Relaxed point defects in GeS2 (P42/nmc)

Each is one defect in a periodic cell, named by the atoms that it adds and removes. Nearby atoms may have rearranged, and its site needn't be the most stable one. Unless it was free, the lattice is the bulk crystal's, which may come from another functional.

N in place of one S atom (Ge32NS63, charge -1), relaxed in r2SCAN+rVV10:
96
Lattice="-13.9039 0 0 0 -13.9039 0 -6.9519 -6.9519 11.007" pbc="T T T"
S -9.6 -13.034 1.323
S -6.077 -13.036 1.306
S -2.55 -13.035 1.322
S -13.028 -9.671 1.314
S -9.542 -9.562 1.317
S -6.079 -9.554 1.315
S -2.614 -9.563 1.319
S -13.028 -6.085 1.306
S -9.542 -6.082 1.31
S -6.079 -6.084 1.321
S -2.615 -6.082 1.31
S -9.542 -2.603 1.317
S -6.079 -2.612 1.314
S -2.613 -2.602 1.319
S -13.029 -2.499 1.311
N -13.022 -13.037 1.682
Ge -9.578 -14.766 2.746
Ge -6.068 -14.772 2.724
Ge -2.556 -14.766 2.747
Ge -13.018 -14.543 2.66
Ge -13.018 -11.533 2.664
Ge -9.578 -11.304 2.747
Ge -6.069 -11.301 2.723
Ge -2.558 -11.305 2.746
Ge -13.02 -7.892 2.676
Ge -9.549 -7.826 2.718
Ge -6.068 -7.824 2.732
Ge -2.588 -7.826 2.717
Ge -13.021 -4.279 2.674
Ge -9.549 -4.339 2.719
Ge -6.069 -4.345 2.731
Ge -2.588 -4.34 2.718
S -14.751 -14.807 4.146
S -11.286 -14.807 4.146
S -7.804 -14.78 4.13
S -4.332 -14.779 4.128
S -14.755 -11.279 4.148
S -11.284 -11.279 4.149
S -7.804 -11.309 4.13
S -4.333 -11.311 4.128
S -14.749 -7.827 4.112
S -11.292 -7.827 4.113
S -7.809 -7.829 4.138
S -4.327 -7.83 4.138
S -14.748 -4.356 4.113
S -11.293 -4.357 4.113
S -7.809 -4.356 4.138
S -4.328 -4.356 4.138
S -16.52 -16.502 6.84
S -13.036 -16.501 6.829
S -9.554 -16.5 6.841
S -6.084 -16.502 6.85
S -16.522 -13.025 6.836
S -13.038 -13.024 6.822
S -9.554 -13.024 6.836
S -6.086 -13.025 6.849
S -16.519 -9.548 6.839
S -13.035 -9.547 6.828
S -9.553 -9.547 6.84
S -16.519 -6.073 6.841
S -13.041 -6.072 6.834
S -9.562 -6.072 6.84
S -6.087 -6.074 6.844
S -6.083 -9.549 6.851
Ge -14.775 -16.512 8.241
Ge -11.298 -16.51 8.243
Ge -14.775 -13.035 8.235
Ge -11.3 -13.034 8.236
Ge -14.773 -9.558 8.24
Ge -11.297 -9.557 8.243
Ge -14.778 -6.083 8.248
Ge -11.302 -6.081 8.247
Ge -18.251 -16.518 8.265
Ge -7.822 -16.516 8.263
Ge -18.25 -13.036 8.26
Ge -7.825 -13.034 8.26
Ge -18.249 -9.553 8.265
Ge -7.821 -9.551 8.265
Ge -18.255 -6.083 8.262
Ge -7.824 -6.082 8.26
S -18.251 -18.256 9.676
S -7.804 -18.254 9.673
S -14.769 -18.248 9.658
S -11.288 -18.247 9.659
S -18.242 -14.776 9.672
S -14.765 -14.772 9.651
S -11.289 -14.77 9.653
S -7.809 -14.775 9.671
S -18.24 -11.297 9.672
S -14.764 -11.299 9.65
S -11.289 -11.298 9.652
S -7.809 -11.295 9.671
S -18.251 -7.816 9.676
S -14.769 -7.824 9.657
S -11.288 -7.821 9.658
S -7.802 -7.815 9.675

N in place of one S atom (Ge32NS63, charge +1), relaxed in r2SCAN+rVV10:
96
Lattice="-13.9039 0 0 0 -13.9039 0 -6.9519 -6.9519 11.007" pbc="T T T"
S -6.269 -13.035 1.229
S -2.447 -13.031 1.233
S -9.562 -9.594 1.344
S -6.096 -9.537 1.26
S -2.575 -9.543 1.263
S -13.025 -6.085 1.264
S -9.528 -6.082 1.272
S -6.066 -6.083 1.291
S -2.596 -6.081 1.283
S -9.561 -2.57 1.344
S -6.097 -2.628 1.261
S -2.575 -2.619 1.26
S -12.987 -9.712 1.36
S -12.986 -2.458 1.35
S -10.754 -13.034 1.539
N -12.353 -13.036 2.055
Ge -6.1 -14.782 2.635
Ge -2.575 -14.775 2.642
Ge -6.102 -11.287 2.634
Ge -2.575 -11.292 2.645
Ge -13.006 -7.848 2.681
Ge -9.522 -7.799 2.708
Ge -6.052 -7.816 2.705
Ge -2.582 -7.816 2.696
Ge -9.524 -4.366 2.708
Ge -6.054 -4.351 2.704
Ge -13.006 -4.322 2.677
Ge -2.583 -4.346 2.694
Ge -9.671 -14.877 2.884
Ge -12.925 -14.731 2.885
Ge -12.926 -11.345 2.895
Ge -9.674 -11.19 2.885
S -4.343 -14.751 4.029
S -4.346 -11.336 4.029
S -14.769 -14.716 4.116
S -7.824 -14.73 4.102
S -14.773 -11.373 4.125
S -7.826 -11.363 4.099
S -14.738 -7.85 4.097
S -11.274 -7.788 4.097
S -7.79 -7.842 4.122
S -4.315 -7.847 4.114
S -11.277 -4.396 4.096
S -14.738 -4.333 4.094
S -7.792 -4.346 4.121
S -4.316 -4.337 4.113
S -11.284 -14.946 4.385
S -11.281 -11.148 4.395
S -16.508 -16.493 6.798
S -13.039 -16.514 6.826
S -9.555 -16.508 6.827
S -6.089 -16.491 6.798
S -16.522 -13.025 6.827
S -13.043 -13.027 6.831
S -9.547 -13.026 6.841
S -6.083 -13.023 6.836
S -16.505 -9.557 6.794
S -6.084 -9.558 6.801
S -13.035 -9.538 6.819
S -9.55 -9.541 6.825
S -16.505 -6.071 6.765
S -13.034 -6.073 6.797
S -9.571 -6.073 6.792
S -6.091 -6.072 6.761
Ge -18.25 -16.498 8.203
Ge -14.783 -16.511 8.227
Ge -11.297 -16.512 8.236
Ge -7.813 -16.513 8.229
Ge -18.251 -13.029 8.248
Ge -14.784 -13.035 8.239
Ge -11.298 -13.034 8.24
Ge -18.245 -9.559 8.205
Ge -14.778 -9.56 8.223
Ge -11.294 -9.554 8.232
Ge -7.81 -9.556 8.231
Ge -18.252 -6.077 8.164
Ge -14.78 -6.082 8.194
Ge -11.3 -6.082 8.215
Ge -7.821 -6.081 8.187
Ge -7.814 -13.035 8.258
S -18.254 -18.255 9.589
S -14.786 -18.262 9.625
S -11.293 -18.256 9.637
S -7.803 -18.265 9.619
S -18.24 -14.783 9.643
S -14.77 -14.779 9.645
S -11.291 -14.775 9.648
S -18.237 -11.277 9.644
S -14.766 -11.291 9.643
S -11.289 -11.292 9.644
S -18.246 -7.801 9.593
S -14.784 -7.81 9.622
S -11.292 -7.814 9.636
S -7.799 -7.803 9.621
S -7.804 -14.787 9.655
S -7.804 -11.285 9.656

One interstitial H atom (Ge16HS32, charge +1), loosely relaxed in r2SCAN+rVV10:
49
Lattice="6.9519 6.9519 0 -6.9519 6.9519 0 0 0 11.007" pbc="T T T"
S -2.586 4.329 1.312
S 0.885 4.331 1.319
H -4.614 7.803 1.305
S -2.662 7.808 1.335
S 0.88 7.809 1.281
S 4.474 7.808 1.313
S -2.585 11.286 1.313
S 0.886 11.289 1.32
S -6.054 7.812 1.363
Ge 0.868 6.091 2.711
Ge 4.339 6.069 2.725
Ge 0.875 9.528 2.711
Ge 4.342 9.546 2.725
Ge 0.854 2.702 2.822
Ge -2.599 6.029 2.753
Ge -2.597 9.587 2.753
Ge 0.855 12.919 2.821
S -0.862 6.085 4.14
S 2.599 6.081 4.125
S -0.857 9.533 4.136
S 2.603 9.534 4.128
S -0.892 2.593 4.177
S -4.339 6.076 4.171
S 6.059 6.072 4.173
S -4.338 9.542 4.168
S 0.857 0.863 6.826
S -2.625 4.339 6.837
S 0.854 4.341 6.839
S 4.328 4.337 6.839
S -2.608 7.813 6.823
S 0.863 7.813 6.84
S 4.327 7.814 6.838
S 0.857 11.286 6.841
Ge -0.888 4.339 8.247
Ge 2.589 4.344 8.248
Ge -4.351 7.812 8.225
Ge -0.879 7.812 8.245
Ge 6.069 7.813 8.24
Ge -0.886 11.285 8.248
Ge 2.592 7.812 8.257
Ge 2.591 11.281 8.253
S 2.583 2.591 9.645
S -4.37 6.083 9.648
S -0.896 2.597 9.654
S -0.899 6.075 9.658
S 2.58 6.073 9.668
S 6.055 6.076 9.653
S -0.897 9.549 9.658
S 2.581 9.551 9.67

One S vacancy (Ge20S39), relaxed in r2SCAN+D4:
59
Lattice="3.4772 10.4315 0 6.9543 -13.9086 0 10.4315 -10.4315 -11.0917" pbc="T T T"
S 14.778 -16.516 -9.759
S 14.712 -20.04 -9.744
S 18.476 -13.121 -9.714
S 14.844 -12.992 -9.745
S 11.323 -12.752 -9.684
S 14.556 -9.479 -9.716
S 11.28 -6.372 -9.684
S 14.752 -5.939 -9.73
S 11.328 -2.753 -9.729
Ge 14.76 -18.271 -8.362
Ge 14.795 -14.76 -8.362
Ge 11.301 -14.592 -8.346
Ge 14.754 -11.25 -8.325
Ge 14.723 -7.708 -8.321
Ge 11.301 -4.531 -8.346
Ge 11.356 -0.984 -8.32
Ge 11.325 2.559 -8.323
Ge 11.309 -10.981 -8.248
Ge 11.293 -8.142 -8.247
S 13.016 -18.227 -6.96
S 13.058 -14.707 -6.955
S 16.516 -11.299 -6.954
S 9.544 -4.415 -6.954
S 9.585 -0.895 -6.96
S 9.569 -11.34 -6.859
S 13.069 -11.264 -6.865
S 9.534 -7.857 -6.863
S 13.035 -7.782 -6.859
S 13.04 -4.346 -6.939
S 11.302 -16.516 -4.178
S 11.312 -13.037 -4.195
S 7.814 -9.562 -4.169
S 11.304 -9.559 -4.17
S 7.815 -6.09 -4.163
S 11.298 -6.088 -4.18
S 7.814 -2.612 -4.192
S 11.297 -2.611 -4.204
S 7.831 0.869 -4.168
S 7.834 4.346 -4.154
Ge 9.561 -16.511 -2.775
Ge 9.563 -13.035 -2.802
Ge 6.086 -9.568 -2.755
Ge 9.557 -9.559 -2.773
Ge 9.562 -6.088 -2.771
Ge 6.086 -2.612 -2.772
Ge 9.559 -2.613 -2.796
Ge 6.085 0.87 -2.773
Ge 6.088 4.351 -2.761
Ge 6.087 -6.093 -2.743
S 9.564 -7.824 -1.363
S 6.096 -4.342 -1.352
S 9.57 -4.34 -1.379
S 2.608 -0.851 -1.384
S 6.084 -0.87 -1.37
S 9.559 -0.894 -1.37
S 2.6 2.6 -1.383
S 6.074 2.607 -1.362
S 6.085 6.098 -1.361
S 6.085 -7.837 -1.34
